Relaxed point defects in MgZn2Te2S (Imm2)

Each is one defect in a periodic cell, named by the atoms that it adds and removes. Nearby atoms may have rearranged, and its site needn't be the most stable one. Unless it was free, the lattice is the bulk crystal's, which may come from another functional.

One S vacancy (Mg8S7Te16Zn16, charge +2), relaxed in r2SCAN+rVV10:
47
Lattice="0 -8.4645 5.9461 0 8.4645 5.9461 -12.5519 0 0" pbc="T T T"
Zn -10.534 -2.161 2.559
Zn -2.017 -2.162 2.558
Mg -6.274 -2.108 3.05
Zn -10.065 2.12 2.974
Mg -6.274 2.115 3.003
Zn -2.488 2.122 2.974
Te -10.37 -4.256 4.147
Te -2.179 -4.255 4.148
Te -10.454 -0.077 4.171
Te -2.093 -0.076 4.169
Te -10.456 4.317 4.169
Te -2.096 4.316 4.17
S -6.275 -4.245 4.254
S -6.273 0.015 4.273
S -6.275 4.217 4.269
Zn -8.164 -4.183 5.595
Zn -4.387 -4.183 5.595
Mg 0.001 -3.615 5.59
Zn -8.191 -0.004 5.6
Zn -4.354 -0.004 5.598
Zn -8.192 4.24 5.595
Zn -4.36 4.24 5.596
Mg -12.55 7.845 5.593
Mg 0.001 0.097 5.995
Mg 0.001 4.137 5.992
Te -8.335 -6.344 7.069
Te -4.214 -6.345 7.069
Te -8.331 -2.109 7.135
Te -4.22 -2.11 7.134
Te -8.384 2.119 7.108
Te -4.163 2.119 7.109
Te -8.33 6.343 7.132
Te -4.22 6.344 7.131
S 0 -1.974 7.306
S -12.551 2.118 7.303
S 0.001 6.206 7.311
Zn -10.536 -2.061 8.502
Zn -2.015 -2.063 8.502
Zn -10.585 2.12 8.531
Zn -1.963 2.12 8.533
Mg -6.274 2.116 8.919
Mg -6.275 -2.123 8.995
Te -10.369 0.029 10.093
Te -2.179 0.029 10.093
S -6.275 0.014 10.201
Zn -8.163 -0.043 11.544
Zn -4.385 -0.042 11.542

One S vacancy (Mg8S7Te16Zn16, charge -2), relaxed in r2SCAN+rVV10:
47
Lattice="0 -8.4645 5.9461 0 8.4645 5.9461 -12.5519 0 0" pbc="T T T"
Mg -12.355 0.1 0.312
Zn -11.054 1.62 2.002
Zn -1.504 2.615 2.011
Zn -1.923 -2.006 2.642
Zn -10.665 -2.19 2.747
Mg -6.343 -2.087 2.985
Mg -6.276 2.118 3
Te -1.999 0.262 3.961
Te -10.547 3.981 3.967
Te -2.108 -4.138 4.158
Te -10.381 -0.031 4.192
Te -2.17 4.268 4.2
Te -10.558 -4.331 4.316
S -6.297 -4.203 4.263
S -6.253 0.006 4.303
S -6.302 4.231 4.303
Zn -4.187 0.065 5.474
Zn -8.365 4.176 5.483
Zn -8.228 -4.326 5.613
Zn -4.34 -4.193 5.586
Zn -8.205 -0.051 5.646
Zn -4.352 4.293 5.645
Mg 0 0.018 5.919
Mg -12.547 4.215 5.918
Mg -0.193 -4.339 6.262
Te -4.187 -6.265 7.148
Te -4.079 -2.026 7.114
Te -8.469 6.267 7.116
Te -8.367 -6.424 7.151
Te -8.348 -2.189 7.165
Te -8.394 2.113 7.16
Te -4.155 2.125 7.157
Te -4.199 6.425 7.172
S -0.011 -2.044 7.268
S 0.001 2.117 7.261
S -12.536 6.274 7.272
Zn -10.622 -2.222 8.583
Zn -10.63 2.07 8.615
Zn -1.919 2.171 8.617
Zn -1.882 -2.043 8.691
Mg -6.207 -2.141 8.928
Mg -6.274 2.118 8.971
Te -10.437 -0.09 10.097
S -6.25 -0.026 10.208
Te -1.994 0.1 10.258
Zn -8.208 -0.03 11.531
Zn -4.32 0.096 11.561

One S vacancy (Mg8S7Te16Zn16, charge -3, atomic moments summing to 0.4 μB), relaxed in r2SCAN+rVV10:
47
Lattice="0 -8.4645 5.9461 0 8.4645 5.9461 -12.5519 0 0" pbc="T T T"
Mg -12.529 0.176 0.433
Zn -11.083 1.945 1.78
Zn -1.466 2.288 1.799
Zn -10.653 -2.113 2.719
Zn -1.905 -2.072 2.702
Mg -6.302 -2.065 2.99
Mg -6.275 2.119 3.019
Te -2.057 0.174 4.038
Te -10.491 4.068 4.041
Te -10.43 0.093 4.1
Te -2.125 4.147 4.114
S -6.277 -4.191 4.249
Te -2.041 -4.199 4.231
Te -10.522 -4.25 4.262
S -6.265 0.012 4.329
S -6.286 4.225 4.331
Zn -4.211 0.016 5.543
Zn -8.342 4.225 5.544
Zn -8.222 -4.285 5.595
Zn -4.322 -4.24 5.583
Zn -8.286 -0.023 5.594
Zn -4.268 4.276 5.602
Mg -12.543 0.012 5.915
Mg -0.005 4.219 5.915
Mg -0.02 -4.415 6.38
Te -8.311 -6.374 7.135
Te -4.237 -6.317 7.136
Te -4.118 -2.095 7.137
Te -8.43 6.334 7.138
Te -8.386 -2.144 7.155
Te -8.399 2.117 7.17
Te -4.151 2.124 7.168
Te -4.161 6.385 7.172
S -0.001 -2.046 7.271
S 0.001 2.115 7.267
S -12.549 6.272 7.276
Zn -10.639 -2.155 8.637
Zn -10.635 2.103 8.636
Zn -1.915 2.139 8.636
Zn -1.893 -2.118 8.664
Mg -6.251 -2.166 8.93
Mg -6.274 2.116 8.976
Te -10.505 -0.032 10.169
S -6.269 -0.043 10.194
Te -2.031 0.022 10.206
Zn -8.226 0.013 11.525
Zn -4.33 0.055 11.548

One Te vacancy (Mg8S8Te15Zn16, charge +2), loosely relaxed in r2SCAN+rVV10:
47
Lattice="0 -8.4645 5.9461 0 8.4645 5.9461 -12.5519 0 0" pbc="T T T"
Mg -0.014 0 0.001
Zn -10.598 -2.557 2.282
Zn -10.602 2.558 2.284
Zn -1.963 -2.151 2.59
Zn -1.962 2.158 2.588
Mg -6.225 -2.143 3.033
Mg -6.231 2.142 3.031
Te -2.163 -4.221 4.135
Te -2.001 0.004 4.084
Te -2.16 4.224 4.138
Te -10.448 -4.22 4.207
Te -10.453 4.221 4.205
S -6.26 -4.251 4.27
S -6.222 0 4.265
S -6.26 4.25 4.271
Zn -4.232 0.002 5.536
Zn -8.166 -4.256 5.564
Zn -4.345 -4.239 5.612
Zn -4.345 4.241 5.611
Zn -8.168 4.26 5.564
Mg -0.103 -4.213 5.926
Mg -0.103 4.213 5.93
Zn -7.719 0.001 5.966
Mg -0.474 0 6.33
Te -8.349 -6.381 7.145
Te -4.172 -6.369 7.117
Te -8.417 -2.154 7.124
Te -4.165 -2.098 7.103
Te -4.166 2.099 7.104
Te -8.417 2.156 7.123
Te -8.338 6.388 7.146
Te -4.172 6.369 7.115
S -0.019 -6.336 7.208
S -0.02 6.337 7.21
S 0.001 -2.155 7.272
S 0.001 2.154 7.273
Zn -10.63 -2.102 8.595
Zn -1.969 -2.141 8.575
Zn -10.627 2.107 8.593
Zn -1.969 2.143 8.575
Mg -6.254 -2.115 8.94
Mg -6.257 2.113 8.94
Te -10.452 0.004 10.105
Te -2.111 0.001 10.081
S -6.286 -0.001 10.195
Zn -8.223 0.004 11.473
Zn -4.346 0.001 11.5

One Te vacancy (Mg8S8Te15Zn16, charge -2), relaxed in r2SCAN+rVV10:
47
Lattice="0 -8.4645 5.9461 0 8.4645 5.9461 -12.5519 0 0" pbc="T T T"
Mg -12.509 0.016 0.086
S -12.432 -1.998 1.439
Zn -1.875 -2.057 2.568
Zn -1.971 2.141 2.568
Mg -6.3 -2.164 2.956
Mg -6.361 2.067 2.956
Zn -9.818 -1.479 3.471
Zn -11.226 1.481 3.457
Te -10.389 -4.147 4.114
Te -10.518 4.187 4.085
Te -2.045 4.304 4.114
Te -2.075 -4.202 4.153
S -6.246 -0.053 4.224
Te -2.144 0.041 4.153
S -6.351 -4.306 4.252
S -6.291 4.2 4.258
Zn -8.477 -0.332 5.157
Zn -4.357 -4.25 5.502
Zn -8.321 4.191 5.532
Zn -4.302 4.253 5.507
Zn -4.362 0 5.569
Mg -12.284 0.209 5.611
Zn -8.285 -4.398 5.708
Mg -12.451 -4.236 5.993
Mg -12.466 4.416 6.051
Te -8.488 1.91 6.881
Te -4.216 -6.334 7.101
Te -8.354 -2.168 7.138
Te -4.18 -2.135 7.107
S -12.473 -1.962 7.066
Te -4.182 2.143 7.104
Te -8.409 6.317 7.098
Te -4.146 6.347 7.101
S -0.007 2.184 7.192
Te -8.583 -6.473 7.288
S -0.011 -6.34 7.285
Zn -1.866 -2.057 8.424
Zn -10.61 -2.11 8.532
Zn -1.923 2.145 8.531
Zn -10.603 2.171 8.504
Mg -6.404 2.087 8.808
Mg -6.292 -2.133 8.963
Te -10.434 0.037 10.071
Te -2.065 0.009 10.069
S -6.277 0.021 10.181
Zn -4.315 0.01 11.487
Zn -8.196 0.026 11.572

One Te vacancy (Mg8S8Te15Zn16, charge +1, atomic moments summing to 0.3 μB), relaxed in r2SCAN+rVV10:
47
Lattice="0 -8.4645 5.9461 0 8.4645 5.9461 -12.5519 0 0" pbc="T T T"
Mg -0.001 -0.005 0.006
Zn -1.972 -2.142 2.6
Zn -1.974 2.149 2.599
Mg -6.241 -2.131 3.033
Mg -6.246 2.128 3.033
Te -2.019 0.002 4.112
Te -10.452 -4.204 4.23
Te -2.113 -4.209 4.171
Te -10.455 4.201 4.223
Te -2.114 4.214 4.171
S -6.251 -4.243 4.27
S -6.222 0 4.286
S -6.25 4.239 4.267
Zn -8.164 -4.291 5.581
Zn -4.326 -4.236 5.596
Zn -4.238 0.005 5.562
Zn -4.327 4.243 5.596
Zn -8.166 4.29 5.575
Mg -0.037 -4.225 5.987
Zn -7.709 -0.004 6.005
Mg -0.036 4.229 5.987
Mg -0.536 0 6.379
Te -8.319 -6.416 7.135
Te -4.182 -6.355 7.118
Te -8.426 -2.167 7.133
Te -4.171 -2.109 7.119
Te -4.165 2.117 7.122
Te -8.424 2.163 7.128
Te -8.309 6.418 7.13
Te -4.181 6.363 7.117
S -0.078 -6.372 7.203
S -0.067 6.369 7.215
S -0.02 -2.143 7.3
S -0.011 2.144 7.292
Zn -10.612 -5.588 7.959
Zn -10.598 5.585 7.967
Zn -10.643 -2.142 8.62
Zn -1.98 -2.148 8.6
Zn -10.637 2.147 8.617
Zn -1.965 2.158 8.596
Mg -6.275 -2.124 8.937
Mg -6.274 2.123 8.937
Te -10.449 0 10.091
Te -2.111 0.006 10.086
S -6.27 -0.001 10.177
Zn -8.216 0.002 11.452
Zn -4.343 0.005 11.507

One Te vacancy (Mg8S8Te15Zn16, charge -3, atomic moments summing to 0.4 μB), relaxed in r2SCAN+rVV10:
47
Lattice="0 -8.4645 5.9461 0 8.4645 5.9461 -12.5519 0 0" pbc="T T T"
Mg -12.505 -0.065 0.062
Zn -1.939 -2.105 2.501
Zn -10.949 1.717 2.623
Zn -2 2.099 2.552
Mg -6.443 -2.131 2.935
Mg -6.422 1.998 3.016
Zn -10.232 -0.071 3.961
Te -2.111 -4.217 4.113
Te -10.4 -4.04 4.053
Te -1.975 -0.008 4.134
Te -10.49 4.071 4.078
Te -2.088 4.203 4.149
S -6.291 -4.262 4.229
S -6.173 -0.09 4.287
S -6.286 4.136 4.286
Zn -8.374 -0.302 5.374
Zn -4.344 -4.263 5.532
Zn -4.212 -0.039 5.504
Zn -8.293 -4.339 5.56
Zn -8.289 4.213 5.616
Zn -4.328 4.191 5.573
Mg -12.205 0.007 5.821
Mg -12.444 -4.182 5.854
Mg -12.482 4.277 6.007
Te -8.404 1.973 7.034
Te -8.475 -6.423 7.109
Te -4.267 -6.37 7.126
S -0.17 -6.296 7.061
Te -4.147 -2.156 7.116
Te -4.15 2.069 7.121
Te -8.548 6.321 7.115
Te -4.239 6.33 7.112
Te -8.321 -2.244 7.2
S -12.518 -2.108 7.209
S -12.503 2.102 7.224
S -0.025 6.342 7.233
Zn -1.894 -2.149 8.52
Zn -1.889 2.108 8.526
Zn -10.591 -2.199 8.58
Zn -10.553 2.218 8.613
Mg -6.35 2.095 8.877
Mg -6.253 -2.199 8.988
Te -10.441 -0.012 10.064
Te -2.081 -0.022 10.08
S -6.265 -0.024 10.169
Zn -8.199 -0.087 11.545
Zn -4.33 -0.021 11.494

One Zn vacancy (Mg8S8Te16Zn15, charge -2), loosely relaxed in r2SCAN+rVV10:
47
Lattice="0 -8.4645 5.9461 0 8.4645 5.9461 -12.5519 0 0" pbc="T T T"
Mg -12.53 0 0.038
Zn -1.952 -2.099 2.602
Zn -1.953 2.104 2.601
Zn -10.636 -2.029 2.651
Zn -10.634 2.044 2.651
Mg -6.322 -2.05 3.063
Mg -6.323 2.048 3.062
Te -10.438 -4.21 4.153
Te -2.104 -4.225 4.16
Te -10.294 0.007 4.172
Te -2.052 0.003 4.172
Te -10.439 4.218 4.154
Te -2.104 4.228 4.16
S -6.296 -4.222 4.283
S -6.243 -0.001 4.286
S -6.295 4.219 4.285
Zn -4.348 0.001 5.515
Zn -4.355 -4.218 5.585
Zn -4.354 4.222 5.586
Zn -8.227 -4.134 5.682
Zn -8.228 4.139 5.681
Mg -12.407 0.001 5.919
Mg -12.52 -4.205 5.973
Mg -12.521 4.205 5.972
Te -8.382 1.962 7.047
Te -8.392 -6.332 7.124
Te -4.201 -6.343 7.14
Te -4.182 -2.106 7.143
Te -8.377 -1.959 7.051
Te -4.186 2.107 7.142
Te -8.392 6.335 7.123
Te -4.2 6.347 7.139
S -0.015 -6.333 7.23
S -0.015 6.333 7.229
S -12.531 -2.103 7.261
S -12.534 2.104 7.261
Zn -10.497 -2.145 8.523
Zn -1.941 -2.113 8.54
Zn -1.944 2.117 8.54
Zn -10.501 2.154 8.524
Mg -6.392 -2.143 8.916
Mg -6.397 2.141 8.912
Te -10.453 0.002 10.103
Te -2.106 0.001 10.115
S -6.285 -0.001 10.206
Zn -8.224 0.002 11.544
Zn -4.358 0.003 11.528

One Zn vacancy (Mg8S8Te16Zn15, charge -1, atomic moments summing to 0.6 μB), relaxed in r2SCAN+rVV10:
47
Lattice="0 -8.4645 5.9461 0 8.4645 5.9461 -12.5519 0 0" pbc="T T T"
Mg -12.526 0.001 0.026
Zn -1.942 -2.109 2.603
Zn -1.942 2.117 2.602
Zn -10.563 -2.094 2.672
Zn -10.568 2.102 2.674
Mg -6.268 -2.065 3.083
Mg -6.275 2.057 3.088
Te -10.435 -4.254 4.16
Te -2.104 -4.223 4.173
Te -2.034 0.004 4.161
Te -2.102 4.229 4.174
Te -10.436 4.265 4.155
S -6.302 -4.267 4.258
Te -10.383 0 4.271
S -6.244 -0.006 4.309
S -6.302 4.262 4.26
Zn -4.337 0 5.524
Zn -8.219 -4.202 5.646
Zn -4.363 -4.239 5.576
Zn -8.221 4.202 5.648
Zn -4.363 4.239 5.576
Mg -12.526 -4.242 5.987
Mg -12.518 0.004 6.036
Mg -12.525 4.247 5.987
Te -8.439 -1.992 6.963
Te -8.441 1.991 6.963
Te -4.184 -6.348 7.137
Te -4.181 -2.116 7.125
Te -4.185 2.114 7.123
Te -4.18 6.351 7.133
Te -8.358 -6.356 7.154
Te -8.355 6.357 7.154
S -12.518 -6.363 7.278
S -0.009 -2.132 7.267
S -0.009 2.138 7.27
S -12.515 6.365 7.279
Zn -10.536 -2.124 8.494
Zn -10.534 2.141 8.499
Zn -1.964 -2.127 8.561
Zn -1.966 2.136 8.558
Mg -6.385 -2.107 8.861
Mg -6.393 2.104 8.855
Te -10.441 0.005 10.077
Te -2.108 0.005 10.109
S -6.298 0 10.189
Zn -8.224 0.001 11.531
Zn -4.361 0.004 11.517

One interstitial S atom (Mg8S9Te16Zn16, charge -2), loosely relaxed in r2SCAN+rVV10:
49
Lattice="0 -8.4645 5.9461 0 8.4645 5.9461 -12.5519 0 0" pbc="T T T"
Mg -12.547 -0.003 0.101
Zn -10.65 2.092 2.574
Zn -1.894 2.106 2.573
Zn -10.629 -2.152 2.665
Zn -1.91 -2.145 2.665
Mg -6.269 2.28 2.863
Mg -6.272 -2.065 3.013
S -6.272 -4.238 4.105
Te -10.534 0.024 4.147
Te -2.016 0.034 4.143
Te -10.397 4.223 4.126
Te -2.153 4.233 4.127
Te -10.357 -4.238 4.196
Te -2.188 -4.23 4.197
S -6.274 0.114 4.204
S -6.276 4.227 4.575
Zn -8.254 0.125 5.465
Zn -4.294 0.133 5.464
Zn -8.232 4.224 5.732
Zn -4.319 4.232 5.731
Zn -7.978 -4.239 5.838
Zn -4.559 -4.233 5.836
Mg -12.548 -4.238 5.857
Mg 0.001 4.228 5.908
Mg -0.002 -0.009 6.05
Te -8.55 -6.592 7.048
Te -3.988 -6.592 7.04
Te -8.553 -1.887 7.043
Te -4 -1.876 7.044
S -12.548 -6.301 7.195
S -12.549 -2.176 7.197
Te -8.424 2.09 7.182
Te -4.132 2.098 7.181
S -0.002 2.142 7.249
Te -8.414 6.361 7.178
Te -4.126 6.366 7.179
S -12.546 6.313 7.25
S -6.267 -4.241 7.438
Zn -10.651 -2.112 8.518
Zn -1.9 -2.101 8.517
Zn -10.641 2.143 8.612
Zn -1.916 2.148 8.613
Mg -6.276 -2.295 8.808
Mg -6.277 2.053 8.959
S -6.275 -0.126 10.148
Te -10.532 -0.04 10.085
Te -2.011 -0.034 10.087
Zn -8.254 -0.134 11.41
Zn -4.293 -0.134 11.406

One interstitial S atom (Mg8S9Te16Zn16, charge -1, atomic moments summing to 0.7 μB), relaxed in r2SCAN+rVV10:
49
Lattice="0 -8.4645 5.9461 0 8.4645 5.9461 -12.5519 0 0" pbc="T T T"
Mg 0 -0.016 0.094
Zn -10.656 2.104 2.601
Zn -1.896 2.116 2.602
Zn -10.625 -2.139 2.66
Zn -1.917 -2.133 2.658
Mg -6.282 2.288 2.902
Mg -6.276 -2.049 2.988
S -6.273 -4.239 4.06
Te -10.404 4.222 4.147
Te -2.145 4.234 4.145
Te -10.382 -4.237 4.195
Te -2.164 -4.229 4.194
Te -10.507 0.015 4.16
Te -2.034 0.024 4.154
S -6.272 0.109 4.206
S -6.274 4.227 4.559
Zn -8.229 0.097 5.483
Zn -4.309 0.107 5.475
Zn -8.045 -4.248 5.684
Zn -4.498 -4.226 5.681
Zn -8.237 4.223 5.725
Zn -4.312 4.234 5.725
Mg -12.55 -4.237 5.908
Mg 0.001 4.227 5.93
Mg -12.549 0.003 6.042
Te -8.526 -6.539 7.066
Te -4.031 -6.523 7.067
Te -8.513 -1.952 7.068
Te -4.022 -1.933 7.064
S -0.001 -6.321 7.214
S -12.544 -2.155 7.217
Te -8.421 2.081 7.174
Te -4.126 2.088 7.17
Te -8.418 6.369 7.168
Te -4.13 6.378 7.172
S 0 2.142 7.264
S -12.547 6.312 7.264
S -6.269 -4.241 7.361
Zn -1.892 -2.11 8.545
Zn -10.646 -2.124 8.55
Zn -10.632 2.13 8.608
Zn -1.92 2.135 8.609
Mg -6.264 -2.302 8.846
Mg -6.273 2.036 8.932
Te -10.513 -0.03 10.101
Te -2.041 -0.023 10.104
S -6.276 -0.121 10.151
Zn -8.237 -0.112 11.423
Zn -4.318 -0.104 11.425

One interstitial Te atom (Mg8S8Te17Zn16, charge -2), loosely relaxed in r2SCAN+rVV10:
49
Lattice="0 -8.4645 5.9461 0 8.4645 5.9461 -12.5519 0 0" pbc="T T T"
Mg -0.014 -0.033 0.032
Te -3.665 1.893 1.422
Te -8.462 1.205 1.75
Mg -6.616 -1.202 2.509
Zn -10.639 -2.137 2.644
Zn -2.037 -2.095 2.658
Zn -10.67 1.863 2.836
Mg -6.055 2.196 2.84
Zn -1.648 1.919 2.904
S -6.406 -3.383 3.446
Te -10.517 -4.271 4.199
Te -2.178 -4.229 4.201
Te -10.426 4.087 4.162
S -6.236 4.202 4.273
Te -2.088 4.167 4.275
Te -2.019 -0.13 4.436
S -6.178 0.251 4.446
Te -10.512 -0.193 4.455
Zn -8.077 -3.799 5.042
Zn -4.683 -3.777 5.028
Zn -8.177 4.022 5.556
Zn -8.139 0.013 5.687
Zn -4.361 4.245 5.682
Zn -4.311 0.037 5.777
Te -6.374 -5.426 5.976
Mg -0.071 -4.333 6.05
Mg -12.507 4.28 6.01
Mg 0.001 -0.124 6.278
Te -8.642 6.19 6.841
Te -8.373 -2.159 7.144
Te -4.147 -2.184 7.136
Te -4.18 6.457 7.054
S -12.431 -6.447 7.312
Te -8.329 2.084 7.269
S -0.008 2.149 7.251
Te -4.231 2.18 7.28
S -0.067 6.375 7.307
S -12.54 -2.294 7.387
Zn -10.615 2.131 8.538
Zn -10.546 -2.217 8.61
Zn -1.972 -2.231 8.615
Zn -1.951 2.174 8.559
Mg -6.248 -2.167 8.935
Mg -6.297 2.43 9.226
Te -10.493 -0.007 10.045
Te -2.047 -0.01 10.02
S -6.221 -0.049 10.153
Zn -8.214 -0.064 11.367
Zn -4.254 0.089 11.484

One interstitial Te atom (Mg8S8Te17Zn16, charge -1, atomic moments summing to 0.6 μB), loosely relaxed in r2SCAN+rVV10:
49
Lattice="0 -8.4645 5.9461 0 8.4645 5.9461 -12.5519 0 0" pbc="T T T"
Mg -0.011 0.001 0.025
Te -8.509 1.234 1.75
Zn -10.661 -2.088 2.611
Mg -6.38 -1.444 2.619
Zn -2.002 -2.117 2.662
Zn -10.721 2.026 2.834
Zn -1.732 1.969 2.798
Mg -6.058 2.168 2.902
S -6.24 -3.59 3.641
Te -10.541 -4.214 4.148
Te -2.154 -4.246 4.185
Te -10.412 4.201 4.182
Te -2.047 -0.091 4.343
S -6.231 4.201 4.272
Te -2.085 4.158 4.252
Te -10.509 -0.11 4.376
S -6.166 0.19 4.412
Zn -8.164 -3.651 5.016
Zn -4.568 -4.103 5.36
Zn -8.155 0.063 5.639
Zn -8.161 4.055 5.564
Zn -4.344 4.205 5.669
Zn -4.291 0.014 5.755
Mg -0.053 -4.283 6.023
Mg -12.518 4.278 6.011
Te -6.783 -5.486 6.052
Mg -0.023 -0.081 6.193
Te -8.519 6.18 6.983
Te -4.117 6.427 7.037
Te -4.144 -2.195 7.142
Te -8.387 -2.073 7.128
Te -3.77 -6.442 7.228
S -12.541 2.146 7.244
Te -8.319 2.1 7.247
S -12.457 -6.393 7.285
S 0 -2.232 7.347
Te -4.228 2.144 7.277
S -0.058 6.392 7.274
Zn -10.595 2.143 8.532
Zn -1.935 2.156 8.54
Zn -1.958 -2.225 8.622
Zn -10.572 -2.14 8.574
Mg -6.252 -2.176 8.921
Mg -6.314 2.317 9.242
Te -2.042 -0.007 10.019
Te -10.467 0.022 10.074
S -6.221 -0.078 10.177
Zn -8.209 -0.176 11.391
Zn -4.247 0.067 11.474

One interstitial Mg atom (Mg9S8Te16Zn16, charge +1, atomic moments summing to 0.3 μB), loosely relaxed in r2SCAN+rVV10:
49
Lattice="0 -8.4645 5.9461 0 8.4645 5.9461 -12.5519 0 0" pbc="T T T"
Zn -10.634 -2.058 2.539
Zn -1.948 -2.073 2.541
Zn -10.665 2.133 2.674
Zn -1.921 2.119 2.677
Mg -6.289 -2.163 3.05
Mg -6.292 1.984 3.117
Te -10.6 -4.227 4.036
Te -1.975 -4.241 4.039
Te -10.45 -0.013 4.158
Te -2.126 -0.026 4.162
Te -10.458 4.233 4.203
S -6.287 4.224 4.245
Te -2.122 4.225 4.201
S -6.286 -4.241 4.434
S -6.287 -0.087 4.352
Zn -8.522 -4.233 5.471
Zn -4.052 -4.24 5.476
Zn -8.255 -0.001 5.613
Zn -4.322 -0.006 5.617
Zn -8.209 4.232 5.599
Zn -4.366 4.227 5.603
Mg -0.013 -8.421 5.967
Mg -0.014 -4.232 6.012
Mg -0.01 -0.05 5.967
Mg -0.014 4.226 6.003
Mg -6.291 -4.24 7.098
Te -8.37 2.116 7.142
Te -4.205 2.111 7.147
Te -8.37 6.346 7.149
Te -4.212 6.342 7.146
Te -4.166 -6.35 7.162
Te -8.417 -6.339 7.164
Te -8.416 -2.125 7.162
Te -4.161 -2.134 7.163
S -0.01 2.071 7.201
S -0.015 6.385 7.194
S -0.016 -6.331 7.27
S -0.016 -2.137 7.275
Zn -10.626 2.067 8.491
Zn -1.944 2.056 8.492
Zn -10.661 -2.126 8.626
Zn -1.921 -2.135 8.626
Mg -6.289 2.148 8.99
Mg -6.286 -2.004 9.058
Te -10.447 0.019 10.108
Te -2.126 0.012 10.11
S -6.291 0.07 10.29
Zn -8.25 -0.002 11.562
Zn -4.328 -0.008 11.555

S in place of one Mg atom (Mg7S9Te16Zn16, charge +2), loosely relaxed in r2SCAN+rVV10:
48
Lattice="0 -8.4645 5.9461 0 8.4645 5.9461 -12.5519 0 0" pbc="T T T"
Zn -10.611 -2.09 2.587
Zn -1.926 -2.097 2.578
Zn -10.618 2.088 2.572
Zn -1.94 2.085 2.582
Mg -6.271 -2.102 3.004
Mg -6.279 2.092 3.013
Te -10.434 0.003 4.134
Te -2.118 -0.007 4.133
Te -10.428 -4.196 4.168
Te -2.12 -4.197 4.166
Te -10.442 4.197 4.155
Te -2.113 4.196 4.161
S -6.27 -4.186 4.313
S -6.277 -0.007 4.293
S -6.282 4.184 4.306
Zn -8.203 -4.182 5.606
Zn -4.335 -4.192 5.607
Zn -8.226 0.006 5.575
Zn -4.326 -0.002 5.574
Zn -8.22 4.191 5.596
Zn -4.343 4.189 5.592
Mg 0 -4.161 5.937
Mg -0.002 -0.002 5.914
Mg 0.001 4.157 5.947
Te -8.39 -6.305 7.118
Te -4.168 -6.312 7.129
Te -8.388 6.31 7.123
Te -4.152 6.303 7.116
Te -8.392 -2.066 7.188
Te -4.164 -2.075 7.192
S -0.002 -2.083 7.227
Te -8.385 2.08 7.189
Te -4.166 2.076 7.18
S 0 2.075 7.23
S -0.007 -6.182 7.284
S -12.54 6.157 7.304
Zn -10.644 -2.25 8.497
Zn -1.909 -2.251 8.501
Zn -10.64 2.255 8.499
Zn -1.916 2.262 8.491
Mg -6.278 -2.149 9.012
Mg -6.274 2.152 9.011
Te -10.55 0.002 10.045
Te -2.007 0.009 10.04
S -6.269 0.001 10.249
S -0.005 0.015 11.513
Zn -8.124 0.001 11.687
Zn -4.41 -0.001 11.686

S in place of one Mg atom (Mg7S9Te16Zn16, charge -2), loosely relaxed in r2SCAN+rVV10:
48
Lattice="0 -8.4645 5.9461 0 8.4645 5.9461 -12.5519 0 0" pbc="T T T"
S -0.022 0.471 1.15
Zn -10.687 -2.121 2.502
Zn -1.875 -2.136 2.516
Zn -1.997 2.121 2.65
Zn -10.524 2.171 2.683
Mg -6.275 -2.115 2.986
Mg -6.27 2.11 2.955
Te -10.405 -4.263 4.078
Te -2.14 -4.276 4.086
Te -10.437 -0.028 4.129
Te -2.121 -0.041 4.142
S -6.273 -4.26 4.235
Te -10.381 4.304 4.185
Te -2.17 4.27 4.166
S -6.277 0.003 4.252
S -6.275 4.226 4.253
Zn -8.227 -4.269 5.554
Zn -4.321 -4.278 5.555
Zn -8.24 -0.014 5.554
Zn -4.319 -0.018 5.562
Zn -8.196 4.274 5.612
Zn -4.346 4.265 5.602
Mg -12.545 -4.164 5.817
Mg 0.001 -0.042 5.946
Mg -0.009 4.117 5.918
Te -8.384 -6.393 7.083
Te -4.16 -6.403 7.081
Te -4.189 -2.155 7.089
Te -8.371 -2.146 7.09
Te -8.369 2.112 7.096
Te -4.179 2.107 7.095
Te -8.374 6.392 7.123
Te -4.178 6.382 7.119
S 0 -2.141 7.201
S -0.001 2.041 7.21
S -0.009 6.116 7.19
S -12.528 -5.917 7.505
Zn -1.961 -2.065 8.531
Zn -10.602 -2.039 8.535
Zn -10.6 2 8.54
Zn -1.949 1.987 8.545
Mg -6.28 -2.124 8.923
Mg -6.272 2.08 8.914
Te -10.599 -0.024 10.122
Te -1.954 -0.048 10.112
S -6.276 -0.018 10.19
Zn -8.332 -0.028 11.377
Zn -4.216 -0.032 11.376

S in place of one Mg atom (Mg7S9Te16Zn16, charge -4), loosely relaxed in r2SCAN+rVV10:
48
Lattice="0 -8.4645 5.9461 0 8.4645 5.9461 -12.5519 0 0" pbc="T T T"
S -12.122 0.288 0.944
Zn -1.363 1.377 1.925
Zn -11.066 -1.442 1.976
Zn -10.867 1.88 2.083
Zn -2.05 -2.248 2.647
Mg -6.219 2.121 3.025
Mg -6.425 -2.115 3.062
Te -10.364 -4.158 4.11
Te -2.073 -0.045 4.109
Te -10.364 4.232 4.139
Te -2.206 -4.37 4.226
Te -10.384 0.058 4.158
Te -2.313 4.179 4.183
S -6.257 -4.274 4.291
S -6.276 0.011 4.311
S -6.294 4.256 4.299
Zn -8.266 -4.32 5.562
Zn -8.245 0.029 5.636
Zn -4.285 -0.01 5.561
Zn -8.278 4.37 5.598
Zn -4.338 -4.367 5.676
Zn -4.352 4.319 5.668
Mg -12.495 -4.017 5.839
Mg -0.074 4.098 5.772
Mg -12.489 0.035 5.909
Te -8.325 -6.392 7.138
Te -8.336 -2.157 7.092
Te -4.137 -2.15 7.096
Te -4.172 2.097 7.137
Te -8.348 2.2 7.115
Te -4.064 -6.479 7.186
S 0.001 -1.958 7.229
S -0.01 2.049 7.217
Te -4.312 6.401 7.214
Te -8.503 6.46 7.159
S -0.125 5.473 7.683
S -0.144 -5.175 7.868
Zn -10.595 -2.118 8.547
Zn -1.908 -2.17 8.637
Zn -1.915 1.984 8.584
Zn -10.613 2.169 8.568
Mg -6.248 -2.138 8.912
Mg -6.277 2.095 8.937
Te -10.412 0.014 9.949
Te -1.994 -0.073 10.151
S -6.244 -0.028 10.173
Zn -8.266 0.014 11.403
Zn -4.254 -0.016 11.43
